Relaxed point defects in Y3Ga5O12 (Ia-3d)

Each is one defect in a periodic cell, named by the atoms that it adds and removes. Nearby atoms may have rearranged, and its site needn't be the most stable one. Unless it was free, the lattice is the bulk crystal's, which may come from another functional.

N in place of one O atom (Ga20NO47Y12, charge +1), loosely relaxed in r2SCAN:
80
Lattice="6.1412 6.1412 -6.1412 6.1412 6.1412 6.1412 6.1412 -6.1412 -6.1412" pbc="T T T"
O 11.923 0.654 -10.469
Ga 10.725 -0.059 -9.256
Ga 15.343 3.071 -9.194
Ga 9.191 -3.086 -9.055
O 13.52 2.396 -8.883
O 9.536 1.188 -8.583
Ga 12.314 3.099 -7.679
O 8.53 3.398 -7.386
O 8.024 -0.332 -6.799
O 6.834 -4.296 -6.475
O 11.55 1.89 -6.519
O 13.048 4.298 -6.452
Ga 12.352 0.075 -6.19
Y 9.219 1.547 -6.159
Ga 9.211 4.614 -6.173
Y 15.395 4.689 -6.177
Ga 9.268 -1.489 -6.065
Ga 6.151 -0.004 -6.141
O 6.811 1.844 -5.803
O 7.992 5.813 -5.491
O 10.541 -0.288 -5.383
O 14.141 6.497 -5.444
O 8.556 -2.71 -4.885
O 9.845 3.416 -4.916
O 14.18 2.049 -4.833
Y 6.146 -3.063 -4.611
Ga 6.101 3.072 -4.621
Y 12.126 3.178 -4.617
N 13.102 1.001 -4.488
O 6.478 -0.684 -4.304
O 11.943 5.497 -4.301
O 8.865 1.233 -3.771
O 15.653 4.797 -3.815
O 9.546 7.375 -3.719
O 4.836 2.403 -3.444
O 7.331 3.741 -3.413
O 13.519 8.535 -3.412
Ga 3.092 -3.077 -3.08
Y 4.617 -0.013 -3.063
Ga 7.667 0.018 -3.083
Y 10.714 0.007 -3.056
Ga 9.175 3.061 -3.075
Y 7.664 6.108 -3.119
Ga 10.742 6.141 -3.053
Y 13.805 6.142 -3.069
O 13.509 3.735 -2.76
O 4.934 -2.382 -2.733
O 11.031 2.35 -2.736
O 8.893 -1.195 -2.389
O 9.57 4.872 -2.422
O 2.796 1.228 -2.268
O 5.774 5.457 -1.854
O 6.483 0.698 -1.843
O 11.947 6.834 -1.833
Ga 12.278 3.045 -1.549
Y 6.134 3.099 -1.524
Y 12.317 9.206 -1.536
O 8.509 2.737 -1.231
O 3.781 3.451 -1.166
O 9.822 8.913 -1.126
O 8.014 6.398 -0.863
O 4.346 -0.361 -0.665
O 10.429 0.352 -0.695
O 11.616 4.298 -0.36
Ga 9.181 7.568 -0.089
Ga 6.168 0.025 0.001
Ga 9.206 1.564 0.005
Y 9.222 4.59 -0.008
Y 3.113 1.541 0.053
O 5.473 1.858 0.346
O 11.615 10.464 0.299
O 6.823 4.335 0.356
O 10.436 6.462 0.665
O 9.917 2.743 1.222
Ga 6.144 3.095 1.548
O 8.913 4.902 2.418
O 4.902 3.735 2.778
Ga 7.747 6.18 3.084
O 6.468 5.508 4.23
Ga 6.163 6.159 6.115

N in place of one O atom (Ga20NO47Y12, charge +3, atomic moments summing to 1.5 μB), loosely relaxed in r2SCAN:
80
Lattice="6.1412 6.1412 -6.1412 6.1412 6.1412 6.1412 6.1412 -6.1412 -6.1412" pbc="T T T"
O 11.916 0.684 -10.477
Ga 10.698 -0.029 -9.306
Ga 9.245 3.048 -9.204
Ga 9.249 -2.996 -8.977
O 13.515 2.366 -8.866
O 9.549 1.197 -8.545
Ga 12.328 3.066 -7.653
O 8.512 3.423 -7.389
O 8.015 -0.334 -6.81
O 6.848 -4.3 -6.486
Ga 12.217 -0.039 -6.37
O 11.645 1.839 -6.402
O 13.053 4.28 -6.426
Ga 9.207 4.629 -6.178
Y 15.398 4.707 -6.173
Ga 6.16 -0.026 -6.149
Y 9.18 1.556 -6.143
Ga 9.24 -1.484 -6.047
O 6.803 1.836 -5.801
O 7.982 5.823 -5.506
O 10.535 -0.283 -5.395
O 14.136 6.502 -5.44
O 8.526 -2.7 -4.877
O 9.83 3.432 -4.918
O 14.2 1.976 -4.846
Y 6.141 -3.068 -4.607
Ga 6.102 3.079 -4.625
Y 12.033 3.347 -4.609
O 6.462 -0.688 -4.31
O 11.929 5.539 -4.304
O 8.86 1.224 -3.778
O 15.635 4.819 -3.818
O 9.529 7.375 -3.71
O 4.829 2.42 -3.435
O 7.348 3.726 -3.423
O 13.521 8.551 -3.411
Y 7.658 6.083 -3.161
Ga 9.174 -3.063 -3.065
Y 4.652 0.001 -3.062
Ga 7.653 0.015 -3.095
Ga 9.171 3.042 -3.072
Y 13.8 6.178 -3.069
Y 10.652 -0.038 -3.042
Ga 10.728 6.153 -3.044
O 11.091 2.302 -2.8
O 13.518 3.709 -2.81
O 4.932 -2.402 -2.692
O 8.856 -1.203 -2.379
O 9.575 4.864 -2.414
O 2.803 1.27 -2.27
O 5.747 5.404 -1.95
O 6.486 0.705 -1.847
O 11.925 6.847 -1.824
Ga 12.293 3.029 -1.559
Y 6.156 3.062 -1.537
Y 12.305 9.195 -1.535
O 8.517 2.732 -1.232
O 3.808 3.465 -1.119
O 9.82 8.937 -1.149
O 7.954 6.386 -0.826
O 4.347 -0.349 -0.67
O 10.422 0.362 -0.698
O 11.616 4.283 -0.379
Ga 9.282 7.494 -0.272
Ga 12.281 0.038 -0.008
Ga 6.176 0.051 -0.009
Ga 9.205 1.565 0.017
Y 9.227 4.558 -0.014
Y 3.124 1.555 0.088
O 5.486 1.868 0.346
O 11.614 10.475 0.296
O 6.799 4.377 0.367
O 10.429 6.451 0.649
O 9.906 2.75 1.238
Ga 6.133 3.106 1.554
N 7.235 7.2 1.669
O 8.915 4.918 2.423
O 4.88 3.74 2.774
Ga 7.847 6.076 3.308
O 6.426 5.524 4.223

N in place of one O atom (Ga20NO47Y12, charge +2, atomic moments summing to 0.8 μB), loosely relaxed in r2SCAN:
80
Lattice="6.1412 6.1412 -6.1412 6.1412 6.1412 6.1412 6.1412 -6.1412 -6.1412" pbc="T T T"
O 11.918 0.669 -10.47
Ga 10.712 -0.042 -9.272
Ga 15.323 3.073 -9.197
Ga 9.219 -3.049 -9.012
O 13.512 2.385 -8.877
O 9.542 1.199 -8.565
Ga 12.318 3.091 -7.669
O 8.523 3.41 -7.384
O 8.021 -0.329 -6.805
O 6.839 -4.296 -6.479
O 11.587 1.89 -6.457
O 13.062 4.294 -6.441
Ga 12.299 0.039 -6.265
Ga 6.151 -6.114 -6.152
Y 9.205 1.556 -6.154
Ga 9.209 4.623 -6.176
Y 15.402 4.708 -6.17
Ga 9.258 -1.483 -6.057
Ga 6.151 -0.009 -6.147
O 6.807 1.842 -5.801
O 7.99 5.82 -5.498
O 10.54 -0.282 -5.386
O 14.138 6.507 -5.439
O 8.544 -2.701 -4.88
O 9.84 3.428 -4.912
O 14.154 1.924 -4.821
Y 6.141 -3.061 -4.61
Ga 6.098 3.073 -4.62
Y 12.075 3.3 -4.627
O 6.464 -0.681 -4.311
O 11.935 5.52 -4.306
O 8.864 1.227 -3.774
O 15.646 4.806 -3.812
O 9.536 7.374 -3.71
O 4.83 2.41 -3.437
O 7.338 3.732 -3.416
O 13.52 8.547 -3.408
Ga 3.094 -3.073 -3.072
Y 4.625 -0.002 -3.062
Ga 7.652 0.02 -3.091
Ga 9.174 3.044 -3.078
Y 7.661 6.09 -3.144
Y 13.808 6.167 -3.067
Y 10.674 -0.038 -3.044
Ga 10.734 6.148 -3.045
O 11.1 2.295 -2.802
O 13.512 3.72 -2.799
O 4.932 -2.383 -2.715
O 8.866 -1.198 -2.384
O 9.587 4.852 -2.426
O 2.799 1.252 -2.246
O 5.761 5.444 -1.887
O 6.483 0.708 -1.844
O 11.941 6.841 -1.833
Ga 12.289 3.033 -1.561
Y 6.145 3.092 -1.527
Y 12.312 9.204 -1.532
O 8.524 2.732 -1.237
O 3.796 3.463 -1.143
O 9.814 8.931 -1.133
O 7.996 6.383 -0.878
O 4.353 -0.358 -0.662
O 10.425 0.363 -0.695
O 11.619 4.29 -0.38
Ga 9.206 7.543 -0.175
Ga 6.175 0.047 -0.007
Ga 9.208 1.571 0.017
Y 9.229 4.578 -0.019
Y 3.123 1.552 0.074
O 5.481 1.869 0.35
O 11.609 10.469 0.306
O 6.82 4.354 0.36
O 10.425 6.466 0.649
O 9.91 2.757 1.231
Ga 6.143 3.106 1.554
N 7.123 7.028 1.597
O 8.906 4.921 2.431
O 4.889 3.737 2.777
Ga 7.777 6.148 3.212
O 6.44 5.504 4.249
